Relaxed structures from a DFT study of these cases:
- Br in place of one Co atom in the top plane of the Co/Si-terminated CoSi2(110) surface
- Br in place of one Co atom 1.9 Å below the Co/Si-terminated CoSi2(110) surface
- Br in place of one Co atom 3.8 Å below the Co/Si-terminated CoSi2(110) surface

They can include metastable forms, forms that only their symmetry keeps from distorting, and reference structures, such as a clean host or a free molecule. Many lattices were held, and may come from another functional. Learned potentials proposed many of the starting structures, and made any amorphous part.

A slab (1 Br, 23 Co and 48 Si atoms), relaxed in rev-vdW-DF2 with the first 24 atoms held:
72
Lattice="9.2596 0 0 -3.0865 8.73 0 0 0 23" pbc="T T F"
Si 0.772 1.091 5.5
Co 3.086 1.091 5.5
Si 5.401 1.091 5.5
Co 0 3.274 5.5
Si 2.315 3.274 5.5
Si 6.945 3.274 5.5
Si -0.772 5.456 5.5
Si 3.858 5.456 5.5
Co 6.173 5.456 5.5
Si 0.772 7.639 5.5
Co 3.086 7.639 5.5
Si 5.402 7.639 5.5
Co 0 0 7.39
Si 2.315 0 7.39
Si 6.945 0 7.39
Si -0.772 2.183 7.39
Si 3.858 2.183 7.39
Co 6.173 2.183 7.39
Si 0.772 4.365 7.39
Co 3.087 4.365 7.39
Si 5.401 4.365 7.39
Si -2.315 6.548 7.39
Co 0 6.548 7.39
Si 2.315 6.548 7.39
Si 0.767 1.088 9.291
Co 3.09 1.094 9.268
Si 5.401 1.092 9.287
Co -0.002 3.279 9.272
Si 2.317 3.276 9.287
Si 6.941 3.275 9.286
Si -0.767 5.457 9.285
Si 3.865 5.459 9.277
Co 6.179 5.461 9.29
Si 0.776 7.639 9.284
Co 3.093 7.643 9.303
Si 5.415 7.654 9.309
Si 8.466 2.174 11.137
Si -0.774 8.721 11.138
Co 0.007 0.015 11.216
Si 3.843 2.181 11.17
Co 6.154 2.181 11.175
Si 0.789 4.359 11.168
Co 3.104 4.38 11.178
Si 5.416 4.374 11.187
Si -2.302 6.541 11.174
Co 0.022 6.542 11.174
Si 2.335 6.561 11.205
Si 3.847 8.71 11.208
Co 3.036 1.057 13.013
Co 0.009 3.211 12.984
Si -0.747 5.409 13.05
Si 5.343 1.1 13.059
Si 2.313 3.249 13.07
Si 6.925 3.276 13.078
Si 3.854 5.399 13.126
Co 6.164 5.511 13.078
Si 0.751 7.607 13.096
Si 5.419 7.648 13.082
Co 3.096 7.626 13.164
Si 0.687 0.977 13.309
Si 7.056 0.055 14.876
Co 6.198 2.111 14.93
Si -0.791 2.323 14.947
Co 3.05 4.278 14.943
Si 2.199 6.398 14.86
Si -0.673 8.705 14.938
Si 3.862 2.088 14.984
Si 0.727 4.287 14.984
Si 5.372 4.279 14.956
Co -0.092 6.496 14.969
Si 6.97 6.139 15.106
Br 5.199 7.617 16.601

A slab (1 Br, 23 Co and 48 Si atoms), relaxed in rev-vdW-DF2 with the first 24 atoms held:
72
Lattice="9.2596 0 0 -3.0865 8.73 0 0 0 23" pbc="T T F"
Si 0.772 1.091 5.5
Co 3.086 1.091 5.5
Si 5.401 1.091 5.5
Co 0 3.274 5.5
Si 2.315 3.274 5.5
Si 6.945 3.274 5.5
Si -0.772 5.456 5.5
Si 3.858 5.456 5.5
Co 6.173 5.456 5.5
Si 0.772 7.639 5.5
Co 3.086 7.639 5.5
Si 5.402 7.639 5.5
Co 0 0 7.39
Si 2.315 0 7.39
Si 6.945 0 7.39
Si -0.772 2.183 7.39
Si 3.858 2.183 7.39
Co 6.173 2.183 7.39
Si 0.772 4.365 7.39
Co 3.087 4.365 7.39
Si 5.401 4.365 7.39
Si -2.315 6.548 7.39
Co 0 6.548 7.39
Si 2.315 6.548 7.39
Si 0.772 1.092 9.282
Co 3.092 1.093 9.271
Si 5.402 1.093 9.288
Co 0 3.279 9.271
Si 2.318 3.277 9.287
Si 6.94 3.277 9.289
Si -0.77 5.457 9.288
Si 3.862 5.461 9.284
Co 6.175 5.461 9.292
Si 0.776 7.636 9.289
Co 3.09 7.642 9.292
Si 5.413 7.655 9.308
Si 8.469 2.18 11.138
Si -0.767 8.711 11.138
Co 0.018 0.026 11.2
Si 3.845 2.183 11.173
Co 6.158 2.188 11.177
Si 0.777 4.353 11.173
Co 3.095 4.377 11.184
Si 5.409 4.376 11.195
Co 0.01 6.535 11.176
Si 6.941 6.541 11.187
Si 2.323 6.558 11.195
Si 3.853 8.724 11.188
Co 3.028 1.059 13.002
Co -0.011 3.209 13.001
Si 5.354 1.094 13.052
Si 2.299 3.251 13.081
Si 6.902 3.26 13.101
Si -0.754 5.412 13.052
Si 3.83 5.416 13.144
Co 6.155 5.502 13.087
Si 0.772 7.594 13.1
Co 3.134 7.637 13.088
Si 5.407 7.648 13.077
Si 0.682 0.965 13.316
Si 8.441 2.292 14.941
Co 3.037 4.296 14.944
Si -0.653 8.723 14.942
Si 3.822 2.109 14.978
Co 6.168 2.068 14.964
Si 0.714 4.307 14.978
Si 5.374 4.263 14.961
Co -0.107 6.505 14.964
Si 2.226 6.489 14.962
Si 6.944 6.192 15.103
Si 3.521 8.612 15.102
Br 5.359 7.581 16.531

A slab (1 Br, 23 Co and 48 Si atoms), relaxed in rev-vdW-DF2 with the first 24 atoms held:
72
Lattice="9.2596 0 0 -3.0865 8.73 0 0 0 23" pbc="T T F"
Si 0.772 1.091 5.5
Co 3.086 1.091 5.5
Si 5.401 1.091 5.5
Co 0 3.274 5.5
Si 2.315 3.274 5.5
Si 6.945 3.274 5.5
Si -0.772 5.456 5.5
Si 3.858 5.456 5.5
Co 6.173 5.456 5.5
Si 0.772 7.639 5.5
Co 3.086 7.639 5.5
Si 5.402 7.639 5.5
Co 0 0 7.39
Si 2.315 0 7.39
Si 6.945 0 7.39
Si -0.772 2.183 7.39
Si 3.858 2.183 7.39
Co 6.173 2.183 7.39
Si 0.772 4.365 7.39
Co 3.087 4.365 7.39
Si 5.401 4.365 7.39
Si -2.315 6.548 7.39
Co 0 6.548 7.39
Si 2.315 6.548 7.39
Si 0.765 1.071 9.307
Co 3.086 1.091 9.28
Si 5.408 1.111 9.307
Si 6.953 3.242 9.282
Co 0.003 3.268 9.286
Si 2.331 3.28 9.296
Si -0.743 5.456 9.272
Si 3.83 5.457 9.272
Co 6.173 5.456 9.33
Si 0.756 7.633 9.297
Co 3.084 7.644 9.286
Si 5.393 7.67 9.282
Si 5.35 4.285 11.051
Si -2.264 6.628 11.052
Si 2.332 0.032 11.176
Si -0.724 2.184 11.17
Si 3.841 2.15 11.176
Si 0.8 4.347 11.151
Co 3.125 4.372 11.233
Co -0.038 6.541 11.233
Si 2.286 6.565 11.15
Si 3.811 8.729 11.17
Co 6.184 2.219 11.276
Co 6.162 8.693 11.276
Co 3.087 1.091 13.044
Co 0.013 3.322 13.049
Co 3.073 7.59 13.049
Si 2.322 3.251 13.149
Si 0.764 7.662 13.149
Si 5.397 1.039 13.172
Si 0.776 1.142 13.172
Si 7.081 2.928 13.197
Si 3.569 5.424 13.167
Si -0.483 5.488 13.166
Si 5.264 7.984 13.196
Br 6.172 5.456 13.645
Si 2.321 0.158 15.017
Si 3.853 2.025 15.016
Co 3.125 4.304 15.031
Co -0.038 6.609 15.031
Co 9.054 0.195 15.101
Co 6.379 1.986 15.101
Si 0.795 4.394 15.089
Si 2.292 6.518 15.09
Si -0.603 2.459 15.157
Si 3.689 8.453 15.157
Si 5.215 3.793 15.777
Si -2.126 7.121 15.781

A slab (1 Br, 23 Co and 48 Si atoms), relaxed in rev-vdW-DF2 with the first 24 atoms held:
72
Lattice="9.2596 0 0 -3.0865 8.73 0 0 0 23" pbc="T T F"
Si 0.772 1.091 5.5
Co 3.086 1.091 5.5
Si 5.401 1.091 5.5
Co 0 3.274 5.5
Si 2.315 3.274 5.5
Si 6.945 3.274 5.5
Si -0.772 5.456 5.5
Si 3.858 5.456 5.5
Co 6.173 5.456 5.5
Si 0.772 7.639 5.5
Co 3.086 7.639 5.5
Si 5.402 7.639 5.5
Co 0 0 7.39
Si 2.315 0 7.39
Si 6.945 0 7.39
Si -0.772 2.183 7.39
Si 3.858 2.183 7.39
Co 6.173 2.183 7.39
Si 0.772 4.365 7.39
Co 3.087 4.365 7.39
Si 5.401 4.365 7.39
Si -2.315 6.548 7.39
Co 0 6.548 7.39
Si 2.315 6.548 7.39
Si 0.763 1.066 9.299
Co 3.081 1.096 9.285
Si 5.4 1.108 9.293
Co 0.014 3.261 9.293
Si 2.329 3.29 9.299
Si 6.951 3.268 9.265
Si -0.757 5.452 9.266
Si 3.856 5.467 9.262
Co 6.181 5.457 9.323
Si 0.76 7.636 9.29
Si 5.398 7.643 9.272
Co 3.075 7.653 9.309
Si 8.493 2.127 11.145
Si 2.305 0.002 11.154
Si 6.917 0.013 11.194
Si 3.848 2.191 11.152
Co 6.172 2.222 11.18
Si 0.821 4.37 11.152
Co 3.134 4.405 11.191
Si 5.419 4.383 11.206
Co -0.018 6.537 11.176
Si 6.942 6.523 11.221
Si 2.303 6.574 11.198
Co 6.155 8.669 11.199
Co 3.074 1.088 13.025
Co -0.032 3.267 12.98
Si -0.767 5.426 13.043
Si 0.745 1.074 13.11
Si 5.372 1.108 13.05
Si 2.285 3.267 13.066
Si 6.951 3.303 13.062
Si 3.884 5.446 13.097
Si 0.767 7.638 13.076
Co 3.122 7.635 13.146
Si 5.415 7.622 13.096
Si 6.881 6.379 14.721
Si 5.426 4.445 14.819
Si 6.947 0.153 14.896
Si 3.885 2.176 14.916
Co 6.181 2.25 14.872
Co 3.083 4.336 14.901
Si 2.188 6.444 14.861
Co -0.074 6.504 14.888
Si -0.75 8.712 14.901
Si -0.718 2.183 14.963
Si 0.759 4.288 14.964
Co -3.04 8.626 14.968
Br 4.777 7.998 16.939

A slab (1 Br, 23 Co and 48 Si atoms), relaxed in rev-vdW-DF2 with the first 24 atoms held:
72
Lattice="9.2596 0 0 -3.0865 8.73 0 0 0 23" pbc="T T F"
Si 0.772 1.091 5.5
Co 3.086 1.091 5.5
Si 5.401 1.091 5.5
Co 0 3.274 5.5
Si 2.315 3.274 5.5
Si 6.945 3.274 5.5
Si -0.772 5.456 5.5
Si 3.858 5.456 5.5
Co 6.173 5.456 5.5
Si 0.772 7.639 5.5
Co 3.086 7.639 5.5
Si 5.402 7.639 5.5
Co 0 0 7.39
Si 2.315 0 7.39
Si 6.945 0 7.39
Si -0.772 2.183 7.39
Si 3.858 2.183 7.39
Co 6.173 2.183 7.39
Si 0.772 4.365 7.39
Co 3.087 4.365 7.39
Si 5.401 4.365 7.39
Si -2.315 6.548 7.39
Co 0 6.548 7.39
Si 2.315 6.548 7.39
Si 0.859 1.214 9.073
Si 5.314 7.516 9.073
Co 3.074 1.084 9.315
Si 5.385 1.133 9.293
Co -0.002 3.259 9.315
Si 2.341 3.31 9.318
Si 6.9 3.275 9.293
Si 3.833 5.42 9.318
Si -0.726 5.454 9.293
Co 6.176 5.471 9.315
Si 0.788 7.597 9.293
Co 3.099 7.646 9.316
Si 2.657 0.001 11.238
Si -0.885 2.505 11.238
Co 3.087 4.365 11.233
Si -2.202 6.226 11.238
Si 3.517 8.729 11.239
Si 3.859 2.198 11.258
Co 6.17 2.184 11.263
Si 0.786 4.371 11.258
Si 5.387 4.359 11.257
Co 0.004 6.545 11.263
Si 2.314 6.531 11.259
Br 0 0 11.375
Co 3.065 1.078 13.125
Co -0.004 3.248 13.125
Co 6.177 5.481 13.124
Co 3.11 7.652 13.127
Si 2.344 3.313 13.197
Si 3.83 5.416 13.197
Si 5.394 1.127 13.268
Si 6.908 3.269 13.268
Si -0.736 5.46 13.267
Si 0.78 7.604 13.268
Si 0.879 1.239 13.68
Si 5.297 7.489 13.681
Si 3.807 2.14 15.123
Co 6.15 2.198 15.114
Si 0.751 4.305 15.12
Co 3.088 4.364 15.07
Si 5.426 4.427 15.123
Co 0.021 6.532 15.113
Si 2.364 6.585 15.12
Co 0.002 -0.001 15.243
Si 2.444 0.03 15.22
Si -0.787 2.309 15.217
Si 6.96 6.414 15.219
Si 3.735 8.705 15.216
